Relaxed surfaces of SbIrI (P-3m1)

Miller indices refer to the conventional cell with roughly a = 4.0 Å, c = 11.4 Å. A slab's termination, or an adsorbate's site, needn't be the most stable one. Unless it was free, the lattice is the bulk crystal's, which may come from another functional.

A (0001) slab (2 I, 2 Ir and 2 Sb atoms), relaxed in r2SCAN+rVV10:
6
Lattice="3.9926 0 0 -1.9963 3.4577 0 0 0 22.6967" pbc="T T F"
I 0 2.305 7.16
Ir 1.996 1.153 8.766
Sb 0 0 9.933
Sb 0 0 12.764
Ir 0 2.305 13.931
I 1.996 1.153 15.537
